Relaxed structures: F-43m BN(110) on Pna21 CdP2(110)

6 cells of BN(110) on 1 of CdP2(110), with [1-10] along [001]; the film is strained by +4.3% and +1.2% in the plane and −0.6% along its normal. The learned potential PET-MAD placed the film on the substrate, for up to three pairs of terminations. DFT then relaxed up to 6 Å on each side of the interface, with the rest of the substrate held and the rest of the film rigid, and the same atoms of each slab alone.

The interface (B66Cd16N66P32), relaxed in r2SCAN+rVV10:
180
Lattice="5.1701 0 0 0 11.2949 0 0 0 46.08" pbc="T T F"
P 0.976 3.794 7.119
Cd 5.105 5.993 7.095
P 3.221 9.581 7.054
P 4.309 2.544 7.328
Cd 4.967 0.154 7.578
P 4.224 8.005 8.129
P 1.794 10.247 8.629
P 1.817 4.218 9.114
P 3.459 2.763 9.31
P 0.753 8.547 9.452
Cd 2.494 6.636 9.552
Cd 2.604 0.572 10.428
Cd 0.042 3.711 10.934
Cd 0.003 8.829 11.894
P 0.772 1.453 12.017
P 3.357 6.992 11.957
P 4.375 11.218 12.218
P 4.375 5.267 12.775
P 1.79 7.653 13.352
P 1.79 1.702 13.91
P 3.357 0.171 14.111
Cd 2.588 4.091 14.233
P 0.772 5.928 14.17
Cd 2.588 9.221 15.184
Cd 0.003 1.115 15.688
Cd 0.003 6.245 16.639
P 3.357 4.408 16.702
P 0.772 10.164 16.761
P 4.375 8.634 16.962
P 4.375 2.683 17.52
P 1.79 5.069 18.096
P 1.79 10.413 18.654
P 0.772 3.344 18.914
P 3.357 8.882 18.855
Cd 2.588 1.507 18.978
Cd 2.556 6.658 19.881
Cd 0.006 9.834 20.506
Cd 5.09 3.636 21.331
P 0.76 7.545 21.449
P 3.396 1.667 21.482
P 4.322 6.036 21.601
P 4.461 0.094 22.541
P 1.744 2.436 22.728
P 1.659 7.694 23.417
P 3.498 6.481 23.567
Cd 2.489 10.098 23.564
P 0.919 0.845 23.943
Cd 2.896 4.055 24.21
B 0.87 1.766 26.021
N 2.199 2.566 26.08
N 4.745 2.568 26.08
N 2.214 10.006 26.118
N 4.79 10.008 26.115
N 2.201 6.282 26.199
N 4.802 6.278 26.197
B 3.484 1.875 26.298
B 3.502 5.59 26.327
B 0.906 9.323 26.319
B 3.509 9.331 26.345
B 0.908 5.61 26.369
N 0.9 0.693 27.262
N 3.485 0.695 27.273
B 2.191 3.527 27.315
B 4.777 3.525 27.297
N 0.904 4.428 27.316
N 3.489 4.44 27.335
B 2.2 7.306 27.326
B 4.789 7.301 27.321
N 0.908 8.209 27.331
N 3.498 8.205 27.332
B 2.188 11.087 27.272
B 4.792 11.081 27.266
B 0.906 1.644 28.59
B 3.493 1.661 28.629
N 2.197 2.585 28.617
N 4.785 2.585 28.618
B 0.904 5.421 28.647
B 3.488 5.422 28.642
N 2.196 6.36 28.646
N 4.784 6.359 28.646
B 0.906 9.196 28.635
B 3.493 9.198 28.641
N 2.198 10.132 28.619
N 4.784 10.133 28.622
N 0.906 0.707 29.883
N 3.491 0.707 29.883
B 2.198 3.531 29.883
B 4.783 3.531 29.883
N 0.906 4.472 29.883
N 3.491 4.472 29.883
B 2.198 7.296 29.883
B 4.783 7.296 29.883
N 0.906 8.237 29.883
N 3.491 8.237 29.883
B 2.198 11.061 29.883
B 4.783 11.061 29.883
B 0.906 1.648 31.152
B 3.491 1.648 31.152
N 2.198 2.59 31.152
N 4.783 2.59 31.152
B 0.906 5.413 31.152
B 3.491 5.413 31.152
N 2.198 6.355 31.152
N 4.783 6.355 31.152
B 0.906 9.178 31.152
B 3.491 9.178 31.152
N 2.198 10.12 31.152
N 4.783 10.12 31.152
N 0.906 0.707 32.421
N 3.491 0.707 32.421
B 2.198 3.531 32.421
B 4.783 3.531 32.421
N 0.906 4.472 32.421
N 3.491 4.472 32.421
B 2.198 7.296 32.421
B 4.783 7.296 32.421
N 0.906 8.237 32.421
N 3.491 8.237 32.421
B 2.198 11.061 32.421
B 4.783 11.061 32.421
B 0.906 1.648 33.689
B 3.491 1.648 33.689
N 2.198 2.59 33.689
N 4.783 2.59 33.689
B 0.906 5.413 33.689
B 3.491 5.413 33.689
N 2.198 6.355 33.689
N 4.783 6.355 33.689
B 0.906 9.178 33.689
B 3.491 9.178 33.689
N 2.198 10.12 33.689
N 4.783 10.12 33.689
N 0.906 0.707 34.958
N 3.491 0.707 34.958
B 2.198 3.531 34.958
B 4.783 3.531 34.958
N 0.906 4.472 34.958
N 3.491 4.472 34.958
B 2.198 7.296 34.958
B 4.783 7.296 34.958
N 0.906 8.237 34.958
N 3.491 8.237 34.958
B 2.198 11.061 34.958
B 4.783 11.061 34.958
B 0.906 1.654 36.198
B 3.491 1.654 36.198
N 2.198 2.591 36.212
N 4.783 2.591 36.212
B 0.906 5.419 36.198
B 3.491 5.419 36.198
N 2.198 6.356 36.212
N 4.783 6.356 36.212
B 0.906 9.184 36.198
B 3.491 9.184 36.198
N 2.198 10.12 36.212
N 4.783 10.12 36.212
N 0.906 0.675 37.532
N 3.491 0.675 37.532
B 2.199 3.536 37.544
B 4.784 3.536 37.544
N 0.906 4.44 37.532
N 3.491 4.44 37.532
B 2.199 7.301 37.544
B 4.784 7.301 37.544
N 0.906 8.205 37.532
N 3.491 8.205 37.532
B 2.199 11.066 37.544
B 4.784 11.066 37.544
B 0.907 1.843 38.505
B 3.492 1.843 38.505
B 0.907 5.608 38.505
B 3.492 5.608 38.505
B 0.907 9.373 38.505
B 3.492 9.373 38.505
N 2.2 2.506 38.709
N 4.785 2.506 38.709
N 2.2 6.271 38.709
N 4.785 6.271 38.709
N 2.2 10.036 38.709
N 4.785 10.036 38.709
